Relaxed structures: P6/mmm ScB2(10-11) on R-3c Ga2O3(10-11)

5 cells of ScB2(10-11) on 3 of Ga2O3(10-11), with [4-51-3] along [2-31-1]; the film is strained by +4.1% and −3.6% in the plane and +0.3% along its normal. The learned potential PET-MAD placed the film on the substrate, for up to three pairs of terminations. DFT then relaxed up to 6 Å on each side of the interface, with the rest of the substrate held and the rest of the film rigid, and the same atoms of each slab alone.

The interface (60 B, 54 Ga, 81 O and 30 Sc atoms), relaxed in r2SCAN+rVV10:
225
Lattice="-7.4782 -4.6996 0 7.4782 -4.6996 0 0 0 44.8" pbc="T T F"
O -3.947 -4.871 7.014
O 1.039 -4.871 7.014
O 6.024 -4.871 7.014
Ga -2.439 -5.471 7.757
Ga 2.547 -5.471 7.757
Ga 0.054 -0.772 7.757
O -1.2 -6.835 7.866
O 3.785 -6.835 7.866
O 1.293 -2.135 7.866
Ga -4.686 -3.731 8.222
Ga 0.299 -3.731 8.222
Ga 5.285 -3.731 8.222
O 0.962 -8.674 8.505
O -1.531 -3.975 8.505
O 3.455 -3.975 8.505
O -3.278 -6.249 9.32
O 1.707 -6.249 9.32
O -0.786 -1.55 9.32
Ga 0.027 -7.081 9.419
Ga -2.466 -2.381 9.419
Ga 2.52 -2.381 9.419
O -1.404 -8.447 9.984
O -3.897 -3.748 9.984
O 1.088 -3.748 9.984
Ga -2.497 -5.106 10.568
Ga 2.489 -5.106 10.568
Ga -0.004 -0.406 10.568
O -0.738 -5.824 10.76
O 4.247 -5.824 10.76
O 1.755 -1.125 10.76
O 0.776 -8.077 11.227
O -1.717 -3.377 11.227
O 3.269 -3.377 11.227
Ga -4.978 -4.096 11.582
Ga 0.008 -4.096 11.582
Ga 4.993 -4.096 11.582
O -3.5 -5.457 12.103
O 1.485 -5.457 12.103
O -1.008 -0.758 12.103
Ga 0 -6.817 12.477
Ga -2.493 -2.117 12.477
Ga 2.493 -2.117 12.477
O -1.736 -7.562 12.852
O -4.229 -2.862 12.852
O 0.756 -2.862 12.852
O -5.742 -5.071 13.291
O -0.756 -5.071 13.291
O 4.229 -5.071 13.291
Ga -2.493 -5.816 13.667
Ga 2.493 -5.816 13.667
Ga 0 -1.116 13.667
O 0.98 -7.161 14.099
O -1.513 -2.461 14.099
O 3.473 -2.461 14.099
Ga -4.986 -3.806 14.532
Ga 0 -3.806 14.532
Ga 4.986 -3.806 14.532
O -3.249 -4.551 14.907
O 1.736 -4.551 14.907
O 6.722 -4.551 14.907
O -1.736 -6.76 15.346
O 3.249 -6.76 15.346
O 0.756 -2.06 15.346
Ga 0 -7.505 15.722
Ga -2.493 -2.805 15.722
Ga 2.493 -2.805 15.722
O -5.966 -4.15 16.154
O -0.98 -4.15 16.154
O 4.005 -4.15 16.154
Ga -2.493 -5.495 16.587
Ga 2.493 -5.495 16.587
Ga 0 -0.795 16.587
O -4.229 -6.24 16.962
O 0.756 -6.24 16.962
O -1.736 -1.54 16.962
O -0.756 -8.448 17.401
O -3.249 -3.749 17.401
O 1.736 -3.749 17.401
Ga -4.986 -4.494 17.777
Ga 0 -4.494 17.777
Ga 4.986 -4.494 17.777
O -1.513 -5.838 18.209
O 3.473 -5.838 18.209
O 0.98 -1.139 18.209
Ga 0 -7.183 18.642
Ga -2.493 -2.484 18.642
Ga 2.493 -2.484 18.642
O 1.736 -7.928 19.017
O -0.756 -3.229 19.017
O 4.229 -3.229 19.017
O -4.229 -5.437 19.456
O 0.756 -5.437 19.456
O 5.742 -5.437 19.456
Ga -2.489 -6.164 19.834
Ga 2.492 -6.172 19.831
Ga -0.003 -1.481 19.816
O -0.976 -7.508 20.262
O -3.469 -2.832 20.265
O 1.518 -2.84 20.267
Ga -4.997 -4.162 20.672
Ga 0.002 -4.174 20.691
Ga 4.974 -4.159 20.66
O -6.714 -4.937 21.059
O -1.716 -4.941 21.097
O 3.252 -4.923 21.073
O -3.266 -7.119 21.512
O 1.726 -7.119 21.504
O -0.759 -2.43 21.483
Ga -0.005 -7.858 21.888
Ga -2.479 -3.195 21.877
Ga 2.5 -3.205 21.869
O -3.992 -4.51 22.287
O 0.978 -4.519 22.337
O 5.975 -4.452 22.254
Ga -0.006 -1.184 22.718
Ga -2.507 -5.911 22.802
Ga 2.512 -5.905 22.793
O 4.226 -6.634 23.133
O -0.81 -6.692 23.242
O 1.706 -1.959 23.159
O 0.822 -8.847 23.492
O 3.303 -4.167 23.557
O -1.707 -4.084 23.555
Ga -4.939 -4.979 23.819
Ga -0.01 -5.024 23.885
Ga 5.09 -4.753 23.878
O -0.994 -1.331 24.29
O -3.525 -6.212 24.384
O 1.524 -6.236 24.367
Ga -2.337 -2.658 24.734
Ga 2.533 -2.9 24.792
Ga 0.368 -7.685 24.912
O 5.236 -3.747 25.508
O -5.115 -4.446 25.618
O -0.653 -5.232 25.666
B 1.726 -3.123 26.642
Sc -2.261 -6.332 26.671
B 6.108 -4.122 26.673
B -2.756 -2.223 26.675
B 0.156 -5.815 26.758
B -4.29 -4.955 26.757
Sc 2.333 -7.219 26.868
Sc 0.805 -0.692 26.896
Sc 3.777 -4.447 26.992
Sc -0.702 -3.499 26.993
B -0.112 -7.613 27.162
B 1.414 -4.81 27.371
B -3.1 -3.882 27.394
B 2.894 -1.931 27.371
B -1.573 -1.057 27.352
B 0.864 -8.204 28.635
B 2.349 -5.389 28.736
B -2.138 -4.465 28.729
B 3.883 -2.551 28.69
B -0.634 -1.618 28.728
Sc -0.049 -5.757 29.119
Sc -4.545 -4.812 29.13
Sc 5.938 -3.881 29.079
Sc 1.466 -2.944 29.077
Sc -3.026 -2.016 29.083
B 2.062 -7.084 29.405
B -2.424 -6.15 29.448
B 0.564 -0.517 29.417
B 3.563 -4.278 29.452
B -0.922 -3.333 29.453
B -1.494 -6.716 30.878
B 4.506 -4.842 30.874
B 0.022 -3.893 30.877
B -4.478 -2.957 30.865
B 1.504 -1.075 30.871
Sc 0.61 -8.038 31.201
Sc 2.114 -5.226 31.227
Sc -2.369 -4.293 31.223
Sc 3.611 -2.402 31.225
Sc -0.877 -1.459 31.228
B 4.216 -6.545 31.589
B -0.271 -5.605 31.589
B -4.758 -4.665 31.589
B 5.712 -3.726 31.589
B 1.225 -2.786 31.589
B 0.663 -6.177 33.027
B -3.824 -5.237 33.027
B 6.645 -4.297 33.027
B 2.158 -3.357 33.027
B -2.329 -2.417 33.027
Sc 2.754 -7.494 33.386
Sc -1.733 -6.554 33.386
Sc 4.25 -4.674 33.386
Sc -0.237 -3.734 33.386
Sc 1.259 -0.914 33.386
B 0.373 -7.884 33.739
B 1.869 -5.064 33.739
B -2.618 -4.124 33.739
B 3.364 -2.244 33.739
B -1.123 -1.305 33.739
B 1.291 -8.438 35.198
B 2.787 -5.619 35.198
B -1.7 -4.679 35.198
B 4.282 -2.799 35.198
B -0.205 -1.859 35.198
Sc 0.394 -6.005 35.484
Sc -4.093 -5.066 35.484
Sc 6.376 -4.126 35.484
Sc 1.89 -3.186 35.484
Sc -2.597 -2.246 35.484
B 2.479 -7.313 35.913
B -2.007 -6.373 35.913
B 3.975 -4.493 35.913
B -0.512 -3.553 35.913
B 0.984 -0.734 35.913
B -1.022 -6.99 37.369
B 4.96 -5.11 37.369
B 0.473 -4.17 37.369
B -4.014 -3.23 37.369
B 1.969 -1.351 37.369
Sc 1.065 -8.267 37.752
B 0.202 -5.867 37.839
Sc 2.56 -5.447 37.752
B -4.285 -4.927 37.839
Sc -1.927 -4.507 37.752
B 6.185 -3.987 37.839
B 1.698 -3.047 37.839
Sc 4.056 -2.627 37.752
B -2.789 -2.107 37.839
Sc -0.431 -1.688 37.752

The strained slab of P6/mmm ScB2(10-11) alone (60 B and 30 Sc atoms), relaxed in r2SCAN+rVV10:
90
Lattice="-7.4782 -4.6996 0 7.4782 -4.6996 0 0 0 25.6" pbc="T T F"
Sc 2.29 -7.266 7.346
Sc -2.197 -6.326 7.346
B 0.163 -5.908 7.282
B -4.324 -4.968 7.282
Sc 3.786 -4.446 7.346
B 6.146 -4.029 7.282
Sc -0.701 -3.506 7.346
B 1.659 -3.088 7.282
B -2.828 -2.148 7.281
Sc 0.794 -0.686 7.346
B -0.111 -7.598 7.764
B 1.385 -4.778 7.764
B -3.102 -3.838 7.764
B 2.88 -1.959 7.764
B -1.607 -1.019 7.764
B 0.881 -8.213 9.196
B 2.376 -5.393 9.196
B -2.11 -4.453 9.196
B 3.872 -2.573 9.196
B -0.615 -1.633 9.196
Sc -0.037 -5.75 9.611
Sc -4.524 -4.81 9.611
Sc 5.945 -3.87 9.611
Sc 1.458 -2.93 9.611
Sc -3.029 -1.99 9.611
B 2.064 -7.082 9.915
B -2.422 -6.142 9.915
B 3.56 -4.262 9.915
B -0.927 -3.322 9.915
B 0.569 -0.503 9.915
B -1.489 -6.706 11.364
B 4.494 -4.826 11.364
B 0.007 -3.886 11.364
B -4.48 -2.946 11.364
B 1.503 -1.067 11.364
Sc 0.608 -8.032 11.701
Sc 2.104 -5.212 11.701
Sc -2.383 -4.272 11.701
Sc 3.6 -2.392 11.701
Sc -0.887 -1.452 11.701
B 4.204 -6.527 12.083
B -0.283 -5.588 12.083
B -4.77 -4.648 12.083
B 5.7 -3.708 12.083
B 1.213 -2.768 12.083
B 0.651 -6.159 13.521
B -3.836 -5.219 13.521
B 6.633 -4.279 13.521
B 2.146 -3.34 13.521
B -2.341 -2.4 13.521
Sc 2.742 -7.476 13.879
Sc -1.745 -6.536 13.879
Sc 4.238 -4.656 13.879
Sc -0.249 -3.716 13.879
Sc 1.247 -0.896 13.879
B 0.361 -7.866 14.233
B 1.857 -5.046 14.233
B -2.63 -4.106 14.233
B 3.352 -2.227 14.233
B -1.135 -1.287 14.233
B 1.279 -8.421 15.692
B 2.775 -5.601 15.692
B -1.712 -4.661 15.692
B 4.27 -2.781 15.692
B -0.217 -1.841 15.692
Sc 0.382 -5.988 15.977
Sc -4.105 -5.048 15.977
Sc 6.365 -4.108 15.977
Sc 1.878 -3.168 15.977
Sc -2.609 -2.228 15.977
B 2.468 -7.295 16.407
B -2.019 -6.355 16.407
B 3.963 -4.475 16.407
B -0.524 -3.535 16.407
B 0.972 -0.716 16.407
B -1.034 -6.972 17.863
B 4.948 -5.093 17.863
B 0.462 -4.153 17.863
B -4.026 -3.213 17.863
B 1.957 -1.333 17.863
Sc 1.053 -8.249 18.245
Sc 2.548 -5.429 18.245
Sc -1.938 -4.489 18.245
Sc 4.044 -2.61 18.245
Sc -0.443 -1.67 18.245
B 0.19 -5.849 18.333
B -4.296 -4.909 18.333
B 6.173 -3.97 18.333
B 1.686 -3.03 18.333
B -2.801 -2.09 18.333
